Relaxed structures: P31c Ge3N4(10-10) on Fd-3m Ge(110)

1 cell of Ge3N4(10-10) on 2 of Ge(110), with [0001] along [001]; the film is strained by −2.5% and −4.7% in the plane and +2.6% along its normal. The learned potential PET-MAD placed the film on the substrate, for up to three pairs of terminations. DFT then relaxed up to 6 Å on each side of the interface, with the rest of the substrate held and the rest of the film rigid, and the same atoms of each slab alone.

The interface (80 Ge, 4 H and 48 N atoms), relaxed in r2SCAN+rVV10:
132
Lattice="0 5.658 0 -8.0016 0 0 0 0 57.6" pbc="T T F"
H -7.991 1.942 6.65
H -3.99 1.942 6.65
H -6 5.136 6.646
H -1.999 5.136 6.646
Ge -7.998 2.852 7.892
Ge -3.997 2.852 7.892
Ge -5.997 4.229 7.892
Ge -1.997 4.229 7.892
Ge -5.998 0.001 9.863
Ge -1.997 0.001 9.863
Ge -7.998 1.418 9.863
Ge -3.997 1.418 9.863
Ge -8 2.829 11.866
Ge -3.999 2.829 11.866
Ge -5.999 4.246 11.865
Ge -1.998 4.246 11.865
Ge -6.001 0 13.866
Ge -2 0 13.866
Ge -4.001 1.415 13.866
Ge 0 1.415 13.866
Ge -4.001 2.829 15.867
Ge 0 2.829 15.867
Ge -6.001 4.244 15.867
Ge -2 4.244 15.867
Ge -6.001 0 17.867
Ge -2 0 17.867
Ge -4.001 1.415 17.867
Ge 0 1.415 17.867
Ge -4.001 2.829 19.867
Ge 0 2.829 19.867
Ge -6.001 4.244 19.867
Ge -2 4.244 19.867
Ge -6.001 0 21.868
Ge -2 0 21.868
Ge -4.001 1.415 21.868
Ge 0 1.415 21.868
Ge -6.032 4.227 23.818
Ge -4.006 2.797 23.911
Ge -0.033 2.833 23.859
Ge -1.998 4.29 23.933
Ge -6.148 5.598 25.837
Ge -4.024 1.25 25.863
Ge -7.928 1.629 25.997
Ge -1.926 5.643 26.079
Ge -6.649 3.676 27.313
Ge -4.34 2.871 27.632
Ge -2.166 4.148 28.156
Ge -1.733 1.565 29.465
Ge -6.617 4.467 29.641
Ge -4.819 1.834 29.79
N -6.035 0.517 30.118
N -3.195 1.469 30.583
N -5.586 3.304 30.631
N -0.188 4.871 30.631
N -0.541 2.071 30.812
Ge -7.436 0.764 31.296
Ge -0.567 3.574 31.838
Ge -2.949 1.79 32.378
Ge -5.528 3.522 32.443
N -2.138 3.391 32.693
N -7.172 0.765 33.107
N -4.583 2.127 33.098
N -7.227 3.568 33.095
N -4.631 4.944 33.089
N -2.086 0.512 33.338
Ge -2.965 4.613 33.734
Ge -5.485 0.73 33.762
Ge -0.561 0.743 34.286
Ge -7.503 3.555 34.895
N -0.495 2.136 35.425
N -0.452 4.981 35.413
N -3.171 4.244 35.521
N -5.436 0.581 35.569
N -6.003 3.387 35.898
Ge -4.791 4.672 36.23
Ge -1.785 4.669 36.627
Ge -5.787 1.84 36.823
Ge -0.791 1.844 37.217
N -2.004 0.56 37.549
N -7.173 1.414 37.928
N -1.431 3.411 37.881
N -4.452 2.151 38.036
N -4.493 4.964 38.022
Ge -3.501 0.727 38.559
Ge -4.575 3.569 39.157
Ge -6.971 1.794 39.709
Ge -1.52 3.561 39.698
N -6.126 3.366 40.048
N -0.638 2.12 40.337
N -3.211 0.725 40.373
N -3.211 3.554 40.367
N -0.64 4.949 40.404
N -6.125 0.537 40.694
Ge -1.521 0.733 41.042
Ge -6.971 4.624 41.031
Ge -4.572 0.741 41.584
Ge -3.5 3.556 42.181
N -4.495 2.136 42.716
N -4.452 4.981 42.704
N -7.171 4.244 42.812
N -1.435 0.581 42.86
N -2.002 3.387 43.189
Ge -0.79 4.672 43.521
Ge -5.786 4.669 43.918
Ge -1.786 1.84 44.114
Ge -4.792 1.844 44.508
N -6.005 0.56 44.84
N -3.172 1.414 45.219
N -5.432 3.411 45.172
N -0.451 2.151 45.327
N -0.492 4.964 45.313
Ge -7.513 0.727 45.827
Ge -0.586 3.56 46.455
Ge -2.967 1.752 47.025
Ge -5.516 3.53 47.016
N -2.119 3.326 47.376
N -4.684 2.012 47.509
N -7.25 0.676 47.605
N -7.219 3.479 47.645
N -2.215 0.51 48.064
N -4.691 4.747 48.088
Ge -5.564 0.669 48.235
Ge -0.603 0.686 48.847
Ge -2.51 4.448 48.802
Ge -7.684 3.533 49.456
N -0.847 4.794 49.707
N -5.524 0.503 50.105
N -0.213 1.897 50.12
Ge -4.845 4.407 50.112
N -3.254 3.784 50.305
N -6.27 3.472 50.674
Ge -6.579 1.675 50.976

The strained slab of P31c Ge3N4(10-10) alone (36 Ge and 48 N atoms), relaxed in r2SCAN+rVV10:
84
Lattice="0 5.658 0 -8.0016 0 0 0 0 34.56" pbc="T T F"
Ge -6.555 4.55 6.88
N -6.276 0.668 6.983
N -3.234 0.939 7.316
N -5.472 3.338 7.527
Ge -4.819 1.557 7.553
N -0.22 4.777 7.56
N -0.844 2.032 7.893
Ge -7.698 0.777 8.213
Ge -2.497 1.617 8.817
Ge -0.632 3.552 8.825
Ge -5.569 3.492 9.43
N -4.712 1.905 9.541
N -2.241 3.333 9.582
N -7.23 0.689 10.006
N -7.261 3.538 10.041
N -4.695 4.845 10.135
N -2.099 0.477 10.223
Ge -5.53 0.702 10.643
Ge -2.974 4.583 10.631
Ge -0.603 0.747 11.199
Ge -7.52 3.571 11.83
N -0.504 2.151 12.336
N -0.461 4.995 12.324
N -3.18 4.259 12.432
N -5.445 0.596 12.48
N -6.012 3.402 12.809
Ge -4.8 4.687 13.141
Ge -1.794 4.684 13.538
Ge -5.796 1.855 13.733
Ge -0.8 1.859 14.128
N -2.013 0.575 14.46
N -7.182 1.429 14.839
N -1.44 3.426 14.791
N -4.461 2.166 14.947
N -4.502 4.978 14.933
Ge -3.51 0.741 15.47
Ge -4.584 3.584 16.067
Ge -6.98 1.808 16.62
Ge -1.53 3.575 16.609
N -6.135 3.381 16.959
N -0.647 2.135 17.248
N -3.22 0.74 17.284
N -3.22 3.569 17.278
N -0.649 4.964 17.315
N -6.134 0.552 17.604
Ge -6.981 4.639 17.942
Ge -1.53 0.748 17.953
Ge -4.581 0.755 18.494
Ge -3.509 3.571 19.091
N -4.505 2.151 19.627
N -4.461 4.995 19.615
N -7.18 4.259 19.723
N -1.444 0.596 19.771
N -2.011 3.402 20.1
Ge -0.799 4.687 20.432
Ge -5.795 4.684 20.829
Ge -1.795 1.855 21.025
Ge -4.801 1.859 21.419
N -6.014 0.575 21.751
N -3.181 1.429 22.13
N -5.441 3.426 22.082
N -0.461 2.166 22.238
N -0.501 4.978 22.224
Ge -7.522 0.741 22.738
Ge -0.595 3.575 23.366
Ge -2.976 1.767 23.935
Ge -5.525 3.545 23.927
N -2.128 3.341 24.286
N -4.693 2.026 24.419
N -7.259 0.69 24.516
N -7.228 3.494 24.555
N -2.224 0.525 24.975
N -4.7 4.761 24.999
Ge -5.573 0.684 25.146
Ge -2.519 4.463 25.713
Ge -0.612 0.701 25.758
Ge -7.693 3.548 26.367
N -0.856 4.809 26.618
N -5.534 0.518 27.016
N -0.222 1.912 27.031
Ge -4.854 4.422 27.023
N -3.263 3.799 27.216
N -6.279 3.487 27.585
Ge -6.588 1.69 27.887
